Relaxed structures from a DFT study of Mn on Ga's site at the intrinsic stacking fault on (111) in GaP (F-43m)

They can include metastable forms, forms that only their symmetry keeps from distorting, and reference structures, such as a clean host or a free molecule. Many lattices were held, and may come from another functional. Learned potentials proposed many of the starting structures, and made any amorphous part.

A periodic cell with the fault and a point defect at one site (95 Ga, 1 Mn and 96 P atoms, charge -1, net moment 5 μB), relaxed in r2SCAN:
192
Lattice="11.5961 -6.695 0 0 13.3901 0 0 0 25.2799" pbc="T T T"
P 5.801 -3.348 2.347
P 9.666 -3.349 2.345
P 7.732 -0.002 2.347
P 5.798 3.346 2.345
P 9.663 3.348 2.347
P 0.002 6.696 2.347
P 3.865 6.696 2.347
P 7.731 6.693 2.347
P 1.934 10.044 2.345
P 3.876 -0.006 2.363
P 1.934 3.358 2.363
P 11.588 6.69 2.363
Ga 7.733 -4.465 3.132
Ga 1.934 -1.114 3.136
Ga 5.803 -1.118 3.144
Ga 9.666 -1.117 3.132
Ga 0.003 2.231 3.136
Ga 3.864 2.23 3.136
Ga 7.731 2.231 3.131
Ga 1.934 5.584 3.144
Ga 5.798 5.578 3.131
Ga 9.661 5.577 3.144
Ga 0.001 8.928 3.131
Ga 3.866 8.928 3.131
P 7.733 -4.464 5.504
P 1.934 -1.117 5.508
P 5.804 -1.118 5.513
P 9.665 -1.116 5.504
P 0 2.232 5.508
P 3.868 2.232 5.507
P 7.731 2.232 5.504
P 1.934 5.584 5.513
P 5.799 5.579 5.504
P 9.66 5.577 5.513
P 0.001 8.928 5.504
P 3.867 8.928 5.504
Ga 9.664 -5.579 6.295
Ga 3.867 -2.231 6.295
Ga 7.736 -2.233 6.297
Ga 1.934 1.116 6.293
Ga 5.8 1.115 6.295
Ga 9.664 1.116 6.291
Ga 0.002 4.464 6.295
Ga 3.866 4.464 6.295
Ga 7.729 4.462 6.297
Ga 1.934 7.815 6.297
Ga 5.799 7.81 6.291
Ga 0.001 11.158 6.295
P 9.664 -5.578 8.662
P 3.866 -2.232 8.662
P 7.733 -2.232 8.664
P 1.934 1.117 8.661
P 5.799 1.116 8.662
P 9.664 1.117 8.658
P 0.001 4.464 8.662
P 3.866 4.464 8.662
P 7.73 4.463 8.664
P 1.933 7.813 8.663
P 5.799 7.811 8.659
P 0.001 11.159 8.662
Ga 5.799 -3.348 9.456
Ga 9.665 -3.347 9.46
Ga 0.002 0.001 9.457
Ga 3.867 0.001 9.457
Ga 7.732 0.001 9.456
Ga 1.934 3.348 9.457
Ga 5.798 3.347 9.46
Ga 9.665 3.348 9.456
Ga 0 6.696 9.456
Ga 3.867 6.696 9.456
Ga 7.732 6.696 9.456
Ga 1.933 10.044 9.46
P 5.797 -3.348 11.832
P 9.664 -3.347 11.835
P 0.001 0.001 11.833
P 3.865 0.001 11.833
P 7.731 0.002 11.832
P 1.934 3.347 11.833
P 5.799 3.348 11.835
P 9.665 3.347 11.832
P -0.001 6.695 11.832
P 3.867 6.695 11.832
P 7.731 6.697 11.832
P 1.933 10.043 11.835
Ga 9.664 -5.579 12.634
Ga 3.866 -2.23 12.634
Ga 7.729 -2.23 12.63
Ga 1.933 1.116 12.637
Ga 5.798 1.116 12.634
Ga 9.664 1.116 12.634
Ga 0.001 4.464 12.634
Ga 3.865 4.464 12.634
Ga 7.734 4.466 12.629
Ga 1.933 7.809 12.63
Ga 5.798 7.811 12.634
Ga 0 11.16 12.634
P 9.666 -5.578 15.006
P 3.864 -2.23 15.006
P 7.725 -2.228 15.001
P 1.933 1.116 15.01
P 5.796 1.117 15.006
P 9.663 1.116 15.008
P 0 4.462 15.006
P 3.865 4.462 15.006
P 7.737 4.468 15.001
P 1.933 7.804 15.001
P 5.798 7.811 15.008
P 0.002 11.16 15.006
Ga 5.795 -3.346 15.803
Ga 9.656 -3.342 15.794
Ga 0.001 0.001 15.812
Ga 3.865 0.001 15.812
Ga 7.728 0.003 15.802
Ga 1.933 3.347 15.813
Ga 9.667 3.349 15.802
Ga 5.806 3.352 15.794
Ga 0 6.692 15.802
Ga 3.866 6.692 15.802
Ga 7.734 6.698 15.802
Ga 1.933 10.035 15.794
P 9.653 -3.342 18.148
P 5.807 3.353 18.148
P 1.932 10.031 18.148
P 0.005 0.003 18.17
P 3.859 0.003 18.17
P 7.726 0.002 18.164
P 1.932 3.341 18.17
P 9.667 3.349 18.163
P -0.001 6.69 18.164
P 3.865 6.69 18.163
P 7.735 6.697 18.164
P 5.793 10.044 18.164
Ga 7.728 -4.459 18.954
Ga 11.579 -4.453 18.97
Ga 5.79 -1.112 18.959
Ga 9.658 -1.117 18.954
Ga 3.882 2.241 18.969
Ga 7.733 2.236 18.953
Ga 1.932 5.571 18.959
Ga 5.803 5.579 18.953
Ga 9.671 5.583 18.959
Ga 0.003 8.922 18.953
Ga 3.862 8.922 18.954
Ga 1.932 12.255 18.97
P 11.57 -4.449 21.307
P 5.788 -1.111 21.322
P 9.651 -1.107 21.318
P 3.892 2.247 21.306
P 7.744 2.236 21.318
P 11.593 2.216 21.318
P 1.932 5.567 21.322
P 5.81 5.588 21.318
P 9.674 5.584 21.322
P 3.867 8.911 21.318
P 7.716 8.931 21.318
P 1.932 12.246 21.307
Ga 9.667 -5.557 22.089
Ga 7.72 -2.227 22.098
Ga 11.578 -2.247 22.089
Mn 1.934 1.118 22.104
Ga 5.795 1.137 22.088
Ga 9.663 1.115 22.101
Ga 3.883 4.449 22.089
Ga 7.742 4.469 22.098
Ga 1.932 7.799 22.098
Ga 5.797 7.81 22.101
Ga 0.022 11.15 22.089
Ga 3.843 11.15 22.089
P 9.67 -5.582 24.468
P 3.864 -2.226 24.467
P 7.73 -2.232 24.471
P 1.933 1.115 24.506
P 5.792 1.113 24.467
P 9.663 1.115 24.473
P 0.005 4.458 24.467
P 3.861 4.458 24.467
P 7.732 4.463 24.471
P 1.933 7.809 24.471
P 5.798 7.81 24.473
P 0.002 11.164 24.467
Ga 5.794 3.344 25.249
Ga 9.668 -3.35 25.25
Ga 5.791 -3.344 25.252
Ga 0.019 0.01 25.27
Ga 3.846 0.01 25.27
Ga 7.724 0.003 25.252
Ga 1.933 3.325 25.27
Ga 9.671 3.351 25.252
Ga 0 6.686 25.252
Ga 3.865 6.686 25.252
Ga 7.738 6.698 25.252
Ga 1.933 10.046 25.25

A periodic cell with the fault and a point defect at one site (95 Ga, 1 Mn and 96 P atoms, charge -1, net moment 5 μB), relaxed in r2SCAN:
192
Lattice="11.5961 -6.695 0 0 13.3901 0 0 0 25.2799" pbc="T T T"
P 5.797 -3.347 2.349
P 7.73 0.001 2.349
P 9.664 3.348 2.349
P 0 6.695 2.349
P 3.865 6.695 2.349
P 7.731 6.696 2.349
P 9.664 -3.348 2.352
P 0 0.001 2.352
P 3.865 0.001 2.352
P 1.932 3.348 2.351
P 5.796 3.347 2.353
P 1.932 10.044 2.352
Ga 7.73 -4.462 3.141
Ga 1.933 -1.114 3.147
Ga 5.798 -1.115 3.143
Ga 9.662 -1.115 3.141
Ga 0.001 2.232 3.147
Ga 3.864 2.231 3.147
Ga 7.731 2.233 3.141
Ga 1.933 5.58 3.143
Ga 5.799 5.58 3.142
Ga 9.663 5.58 3.143
Ga 0 8.926 3.141
Ga 3.865 8.926 3.141
P 7.729 -4.462 5.504
P 1.932 -1.114 5.51
P 5.797 -1.116 5.507
P 9.661 -1.116 5.504
P 0.002 2.23 5.51
P 3.863 2.23 5.51
P 7.732 2.233 5.504
P 1.932 5.577 5.507
P 5.8 5.579 5.504
P 9.664 5.579 5.507
P 0 8.924 5.504
P 3.865 8.924 5.504
Ga 9.661 -5.577 6.299
Ga 7.73 -2.231 6.301
Ga 11.593 -2.232 6.299
Ga 1.933 1.115 6.324
Ga 5.8 1.118 6.299
Ga 9.663 1.115 6.298
Ga 3.868 4.463 6.299
Ga 7.732 4.464 6.301
Ga 1.933 7.809 6.301
Ga 5.798 7.81 6.299
Ga 0.001 11.155 6.299
Ga 3.864 11.155 6.299
P 7.731 -2.233 8.663
P 11.592 -2.231 8.656
P 1.933 1.115 8.679
P 5.802 1.116 8.656
P 9.663 1.114 8.659
P 3.868 4.464 8.656
P 7.73 4.462 8.663
P 1.933 7.809 8.662
P 5.798 7.809 8.659
P 9.66 7.811 8.656
P -0.001 11.153 8.656
P 3.865 11.152 8.655
Ga 9.665 -3.35 9.462
Ga 3.88 -0.01 9.472
Ga 7.731 0 9.459
Ga 5.796 3.345 9.463
Ga 9.664 3.345 9.459
Ga 1.933 3.363 9.473
Ga -0.001 6.693 9.46
Ga 3.867 6.693 9.459
Ga 7.731 6.695 9.46
Ga 11.582 6.685 9.473
Ga 1.932 10.043 9.462
Ga 5.797 10.04 9.46
P 9.674 -3.355 11.836
P 3.899 -0.021 11.817
P 7.748 -0.006 11.833
P 11.593 0.014 11.833
P 5.789 3.34 11.837
P 9.653 3.335 11.833
P 1.933 3.38 11.819
P 3.87 6.71 11.833
P 7.716 6.689 11.833
P 11.569 6.678 11.819
P 5.81 10.029 11.833
P 1.933 10.053 11.836
Ga 3.885 -2.22 12.611
Ga 7.74 -2.238 12.618
Mn 1.939 1.113 12.628
Ga 5.797 1.091 12.611
Ga 9.664 1.115 12.626
Ga 0.022 4.471 12.611
Ga 3.844 4.471 12.61
Ga 7.722 4.457 12.619
Ga 11.578 4.476 12.611
Ga 1.933 7.82 12.618
Ga 5.799 7.809 12.626
Ga 9.668 7.786 12.611
P 3.867 -2.224 14.999
P 7.733 -2.233 15.001
P 1.933 1.115 15.037
P 5.792 1.11 14.999
P 9.664 1.115 15.007
P 0.008 4.46 14.999
P 3.858 4.46 14.999
P 7.73 4.462 15.001
P 1.933 7.812 15.001
P 5.798 7.81 15.007
P 9.671 7.805 14.999
P -0.001 11.167 14.999
Ga 9.67 -3.351 15.779
Ga 5.794 -3.343 15.787
Ga 0.02 0.011 15.806
Ga 3.847 0.01 15.806
Ga 7.724 0.002 15.786
Ga 1.933 3.325 15.806
Ga 5.793 3.344 15.779
Ga 9.67 3.352 15.787
Ga 0.002 6.688 15.786
Ga 3.864 6.687 15.786
Ga 7.738 6.697 15.787
Ga 1.933 10.049 15.779
P 5.8 -3.346 18.16
P 9.666 -3.348 18.154
P 3.875 -0.005 18.177
P 7.731 -0.001 18.159
P 5.796 3.347 18.155
P 9.662 3.349 18.16
P 1.933 3.359 18.177
P 0.002 6.697 18.159
P 3.864 6.697 18.159
P 7.731 6.694 18.16
P 11.587 6.69 18.177
P 1.933 10.046 18.155
Ga 7.733 -4.463 18.942
Ga 1.933 -1.113 18.948
Ga 9.665 -1.117 18.942
Ga 0.002 2.231 18.948
Ga 3.863 2.231 18.949
Ga 7.729 2.232 18.942
Ga 5.797 5.579 18.942
Ga 0.001 8.93 18.942
Ga 3.865 8.93 18.942
Ga 5.802 -1.117 18.957
Ga 1.933 5.584 18.956
Ga 9.66 5.578 18.956
P 7.732 -4.463 21.315
P 11.595 -4.462 21.32
P 1.932 -1.116 21.32
P 5.802 -1.117 21.325
P 9.664 -1.115 21.315
P 3.866 2.233 21.32
P 7.729 2.233 21.315
P 1.932 5.585 21.325
P 5.797 5.58 21.315
P 9.659 5.578 21.325
P 0 8.929 21.315
P 3.865 8.929 21.315
Ga 9.663 -5.578 22.107
Ga 3.865 -2.23 22.107
Ga 7.735 -2.232 22.108
Ga 1.933 1.117 22.106
Ga 5.798 1.117 22.107
Ga 9.663 1.117 22.102
Ga 0 4.465 22.107
Ga 3.865 4.465 22.107
Ga 7.727 4.463 22.108
Ga 1.933 7.816 22.108
Ga 5.798 7.812 22.102
Ga -0.001 11.159 22.107
P 9.663 -5.578 24.475
P 3.865 -2.23 24.475
P 7.733 -2.232 24.476
P 1.932 1.117 24.475
P 5.798 1.117 24.475
P 9.663 1.117 24.471
P 0 4.465 24.475
P 3.865 4.465 24.475
P 7.728 4.463 24.476
P 1.932 7.815 24.476
P 5.798 7.812 24.472
P 0 11.159 24.475
Ga 5.798 -3.347 25.264
Ga 9.665 -3.347 25.267
Ga 0 0.001 25.266
Ga 3.865 0.001 25.265
Ga 7.731 0.001 25.263
Ga 1.932 3.349 25.265
Ga 5.796 3.348 25.268
Ga 9.663 3.349 25.263
Ga 0 6.697 25.264
Ga 3.865 6.697 25.263
Ga 7.73 6.696 25.263
Ga 1.932 10.046 25.267

A periodic cell with the fault and a point defect at one site (95 Ga, 1 Mn and 96 P atoms, charge -1, net moment 5 μB), relaxed in r2SCAN:
192
Lattice="11.5961 -6.695 0 0 13.3901 0 0 0 25.2799" pbc="T T T"
P 5.793 -3.345 2.346
P 5.804 3.35 2.346
P 0 6.688 2.346
P 9.664 -3.35 2.351
P 0.001 0 2.354
P 3.864 0 2.35
P 7.731 0 2.352
P 1.933 3.345 2.35
P 9.666 3.348 2.35
P 3.866 6.695 2.353
P 7.733 6.695 2.35
P 1.932 10.044 2.35
Ga 7.725 -4.46 3.137
Ga 5.796 -1.114 3.145
Ga 9.663 -1.119 3.145
Ga 3.872 2.235 3.137
Ga 7.734 2.233 3.145
Ga 1.934 5.576 3.145
Ga 5.801 5.581 3.145
Ga 0.001 8.919 3.137
Ga 3.863 8.928 3.145
Ga 1.933 -1.115 3.154
Ga 0.001 2.23 3.154
Ga 9.665 5.579 3.154
P 7.722 -4.459 5.492
P 1.927 -1.113 5.513
P 5.794 -1.114 5.507
P 9.664 -1.122 5.507
P 0.001 2.224 5.513
P 3.875 2.236 5.492
P 7.736 2.233 5.507
P 1.933 5.573 5.507
P 5.803 5.581 5.507
P 9.67 5.581 5.512
P 0.001 8.915 5.492
P 3.861 8.928 5.507
Ga 9.648 -5.57 6.313
Ga 3.858 -2.228 6.303
Ga 7.726 -2.233 6.297
Ga 1.95 1.125 6.315
Ga 5.801 1.12 6.297
Ga 9.667 1.111 6.297
Ga 0.001 4.453 6.304
Ga 3.871 4.462 6.297
Ga 7.74 4.467 6.303
Ga 1.931 7.806 6.297
Ga 5.796 7.815 6.297
Ga 0.001 11.138 6.313
P 9.639 -5.565 8.649
P 0.001 11.129 8.649
P 3.855 -2.226 8.666
P 7.719 -2.223 8.66
P 1.954 1.127 8.651
P 5.813 1.12 8.66
P 9.662 1.1 8.66
P 0.001 4.45 8.666
P 3.878 4.472 8.66
P 7.742 4.469 8.666
P 1.936 7.795 8.661
P 5.784 7.815 8.66
Ga 9.645 -3.363 9.437
Ga 5.788 -3.343 9.446
Ga 3.861 0.024 9.436
Ga 7.731 -0.001 9.448
Ga 1.953 3.33 9.436
Ga 9.687 3.338 9.437
Ga 5.809 3.352 9.446
Ga 0.001 6.682 9.446
Ga 3.866 6.694 9.449
Ga 7.735 6.718 9.437
Ga 1.911 10.033 9.437
Mn 11.591 6.692 9.468
P 9.663 -3.356 11.827
P 5.798 -3.348 11.83
P 3.859 0.005 11.826
P 7.731 -0.001 11.83
P 1.935 3.339 11.826
P 5.799 3.347 11.83
P 9.672 3.35 11.826
P 0.001 6.693 11.83
P 3.866 6.694 11.83
P 7.738 6.699 11.826
P 1.926 10.045 11.826
P 0 -0.001 11.87
Ga 9.681 -5.59 12.64
Ga 3.86 -2.229 12.613
Ga 7.737 -2.236 12.618
Ga 1.915 1.105 12.639
Ga 5.792 1.112 12.618
Ga 9.664 1.122 12.618
Ga 0.001 4.456 12.613
Ga 3.86 4.459 12.618
Ga 7.737 4.466 12.613
Ga 1.933 7.817 12.618
Ga 5.805 7.807 12.618
Ga 0 11.178 12.64
P 9.657 -5.575 15.022
P 3.863 -2.23 15
P 7.73 -2.231 15.002
P 1.94 1.12 15.022
P 5.799 1.117 15.003
P 9.664 1.115 15.003
P 0 4.461 15
P 3.866 4.464 15.003
P 7.734 4.465 15
P 1.933 7.811 15.003
P 5.798 7.812 15.003
P 0 11.15 15.022
Ga 5.796 -3.346 15.789
Ga 9.662 -3.345 15.798
Ga 0 0 15.791
Ga 3.869 0.001 15.798
Ga 7.731 0 15.789
Ga 1.935 3.35 15.798
Ga 5.801 3.35 15.789
Ga 9.663 3.346 15.798
Ga 0 6.692 15.789
Ga 3.866 6.696 15.789
Ga 7.729 6.695 15.798
Ga 1.935 10.041 15.798
P 5.798 -3.347 18.16
P 9.663 -3.344 18.166
P 0 0.001 18.163
P 3.868 -0.001 18.166
P 7.73 0.001 18.16
P 5.798 3.348 18.16
P 9.661 3.347 18.167
P 1.932 3.351 18.166
P 0 6.696 18.16
P 3.865 6.696 18.16
P 7.728 6.694 18.167
P 1.935 10.042 18.167
Ga 3.865 2.232 18.95
Ga 7.731 -4.463 18.95
Ga 1.932 -1.115 18.95
Ga 5.8 -1.116 18.952
Ga 9.663 -1.113 18.952
Ga 0 2.232 18.95
Ga 7.729 2.231 18.952
Ga 1.933 5.582 18.952
Ga 5.796 5.579 18.952
Ga 9.664 5.58 18.951
Ga 0 8.927 18.95
Ga 3.867 8.926 18.952
P 7.731 -4.463 21.319
P 1.932 -1.115 21.318
P 5.799 -1.116 21.32
P 9.663 -1.114 21.319
P 0 2.232 21.318
P 3.866 2.233 21.319
P 7.73 2.232 21.319
P 1.933 5.581 21.319
P 5.797 5.579 21.32
P 9.664 5.58 21.319
P 0 8.927 21.319
P 3.867 8.927 21.32
Ga 9.664 -5.578 22.109
Ga 3.865 -2.231 22.107
Ga 7.732 -2.231 22.11
Ga 1.933 1.117 22.109
Ga 5.798 1.116 22.11
Ga 9.663 1.117 22.11
Ga 0 4.463 22.107
Ga 3.864 4.464 22.11
Ga 7.731 4.465 22.107
Ga 1.933 7.812 22.11
Ga 5.799 7.811 22.11
Ga 0 11.159 22.109
P 9.664 -5.579 24.475
P 3.864 -2.231 24.472
P 7.732 -2.232 24.476
P 1.933 1.116 24.475
P 5.799 1.116 24.476
P 9.664 1.116 24.476
P 0.001 4.462 24.471
P 3.866 4.463 24.476
P 7.733 4.464 24.472
P 1.933 7.811 24.476
P 5.799 7.811 24.476
P 0.001 11.159 24.475
Ga 5.796 -3.346 25.264
Ga 9.665 -3.348 25.268
Ga 0.001 0 25.271
Ga 3.865 0 25.267
Ga 7.732 0 25.268
Ga 1.933 3.347 25.267
Ga 5.801 3.349 25.264
Ga 9.664 3.349 25.267
Ga 0.001 6.692 25.264
Ga 3.866 6.695 25.268
Ga 7.732 6.695 25.268
Ga 1.933 10.044 25.267

A periodic cell with the fault and a point defect at one site (95 Ga, 1 Mn and 96 P atoms, charge -1, net moment 5 μB), relaxed in r2SCAN:
192
Lattice="11.5961 -6.695 0 0 13.3901 0 0 0 25.2799" pbc="T T T"
P 7.731 0 2.348
P 3.866 6.695 2.348
P 5.801 -3.349 2.353
P 9.664 -3.348 2.352
P 0 0 2.35
P 3.866 0 2.351
P 1.933 3.347 2.351
P 5.796 3.346 2.353
P 9.664 3.347 2.351
P 0 6.697 2.353
P 7.731 6.695 2.352
P 1.933 10.042 2.351
Ga 7.733 -4.464 3.144
Ga 1.933 -1.116 3.142
Ga 5.799 -1.116 3.14
Ga 9.663 -1.116 3.14
Ga 0.001 2.231 3.142
Ga 3.864 2.231 3.143
Ga 7.731 2.231 3.14
Ga 1.934 5.579 3.14
Ga 5.798 5.579 3.14
Ga 9.664 5.579 3.142
Ga 0.001 8.928 3.144
Ga 3.866 8.926 3.14
P 7.733 -4.464 5.509
P 1.933 -1.115 5.507
P 5.799 -1.115 5.505
P 9.664 -1.115 5.505
P 0.001 2.231 5.508
P 3.865 2.231 5.508
P 7.732 2.232 5.506
P 1.934 5.58 5.505
P 5.799 5.58 5.506
P 9.665 5.58 5.508
P 0.001 8.928 5.509
P 3.866 8.927 5.505
Ga 9.666 -5.579 6.305
Ga 3.866 -2.231 6.297
Ga 7.731 -2.231 6.298
Ga 1.933 1.116 6.304
Ga 5.799 1.117 6.298
Ga 9.665 1.116 6.298
Ga 0.001 4.464 6.297
Ga 3.867 4.464 6.298
Ga 7.732 4.464 6.297
Ga 1.934 7.811 6.298
Ga 5.799 7.812 6.299
Ga 0.001 11.16 6.304
P 9.668 -5.58 8.666
P 3.867 -2.232 8.658
P 7.731 -2.231 8.66
P 1.933 1.116 8.665
P 5.8 1.117 8.659
P 9.665 1.115 8.66
P 0.001 4.465 8.658
P 3.868 4.464 8.66
P 7.732 4.464 8.658
P 1.934 7.81 8.66
P 5.798 7.812 8.66
P 0.001 11.161 8.665
Ga 5.799 -3.347 9.461
Ga 9.665 -3.345 9.458
Ga 0.003 0 9.484
Ga 3.869 0 9.459
Ga 7.732 0.001 9.459
Ga 5.8 3.348 9.461
Ga 9.664 3.347 9.459
Ga 1.934 3.35 9.458
Ga 0.002 6.695 9.461
Ga 3.866 6.696 9.459
Ga 7.731 6.695 9.458
Ga 1.936 10.042 9.459
P 5.799 -3.348 11.834
P 9.664 -3.343 11.827
P 3.871 -0.002 11.827
P 7.732 0 11.831
P 5.799 3.348 11.833
P 9.661 3.345 11.827
P 1.934 3.352 11.827
P 0.001 6.695 11.834
P 3.866 6.695 11.831
P 7.728 6.693 11.827
P 1.937 10.04 11.827
P 0.002 0.001 11.85
Ga 9.65 -5.571 12.645
Ga 3.865 -2.231 12.635
Ga 7.733 -2.231 12.633
Ga 1.948 1.124 12.647
Ga 5.799 1.115 12.633
Ga 9.663 1.117 12.633
Ga 0.001 4.462 12.635
Ga 3.865 4.464 12.633
Ga 7.733 4.464 12.635
Ga 1.935 7.811 12.633
Ga 5.798 7.809 12.633
Ga 0.001 11.143 12.647
P 9.627 -5.558 14.99
P 3.856 -2.226 15.008
P 7.719 -2.22 15.006
P 1.961 1.132 14.993
P 5.814 1.12 15.007
P 9.661 1.1 15.006
P 0.001 4.451 15.008
P 3.877 4.474 15.007
P 7.742 4.469 15.008
P 1.937 7.796 15.007
P 5.782 7.815 15.006
P 0 11.127 14.993
Mn 11.586 -6.689 15.791
Ga 9.645 -3.359 15.78
Ga 5.789 -3.342 15.787
Ga 3.862 0.022 15.778
Ga 7.732 0.001 15.793
Ga 1.952 3.333 15.779
Ga 9.686 3.339 15.779
Ga 5.809 3.353 15.787
Ga 0.001 6.683 15.787
Ga 3.865 6.695 15.793
Ga 7.732 6.717 15.779
Ga 1.912 10.034 15.779
P 9.669 -3.353 18.156
P 0 -0.001 18.194
P 3.86 -0.003 18.156
P 7.731 -0.001 18.163
P 1.928 3.342 18.156
P 5.799 3.347 18.158
P 9.665 3.353 18.156
P 0 6.693 18.159
P 3.865 6.694 18.163
P 7.737 6.691 18.156
P 1.932 10.048 18.156
P 5.798 10.041 18.159
Ga 7.736 -4.467 18.938
Ga 5.791 -1.114 18.941
Ga 9.664 -1.125 18.941
Ga 3.862 2.228 18.938
Ga 7.738 2.235 18.941
Ga 1.932 5.57 18.941
Ga 5.805 5.581 18.941
Ga 0 8.93 18.938
Ga 3.859 8.93 18.941
Ga 1.914 -1.106 18.957
Ga 0 2.209 18.958
Ga 9.683 5.589 18.958
P 1.942 -1.122 21.331
P 5.798 -1.119 21.316
P 9.664 -1.116 21.316
P 0 2.241 21.331
P 3.864 2.23 21.313
P 7.729 2.231 21.315
P 1.931 5.579 21.315
P 5.797 5.576 21.316
P 9.654 5.573 21.331
P 0 8.927 21.313
P 3.867 8.926 21.316
P 7.732 8.925 21.314
Ga 9.665 -5.581 22.103
Ga 3.869 -2.235 22.111
Ga 7.732 -2.234 22.1
Ga 1.931 1.114 22.104
Ga 5.796 1.114 22.1
Ga 9.663 1.117 22.1
Ga 0 4.466 22.112
Ga 3.863 4.461 22.1
Ga 7.727 4.46 22.112
Ga 1.932 7.812 22.1
Ga 5.799 7.809 22.1
Ga 0 11.16 22.104
P 9.663 -5.579 24.475
P 3.87 -2.235 24.481
P 7.732 -2.233 24.472
P 1.934 1.116 24.475
P 5.797 1.115 24.472
P 9.663 1.116 24.472
P 0 4.468 24.481
P 3.864 4.462 24.472
P 7.727 4.46 24.481
P 1.933 7.811 24.472
P 5.799 7.81 24.472
P 0 11.156 24.475
Ga 5.802 -3.35 25.265
Ga 9.664 -3.348 25.263
Ga 0 -0.001 25.262
Ga 3.866 -0.001 25.263
Ga 7.731 -0.001 25.259
Ga 1.932 3.347 25.263
Ga 5.795 3.345 25.265
Ga 9.663 3.347 25.263
Ga 0 6.698 25.265
Ga 3.865 6.694 25.259
Ga 7.731 6.694 25.263
Ga 1.933 10.042 25.263
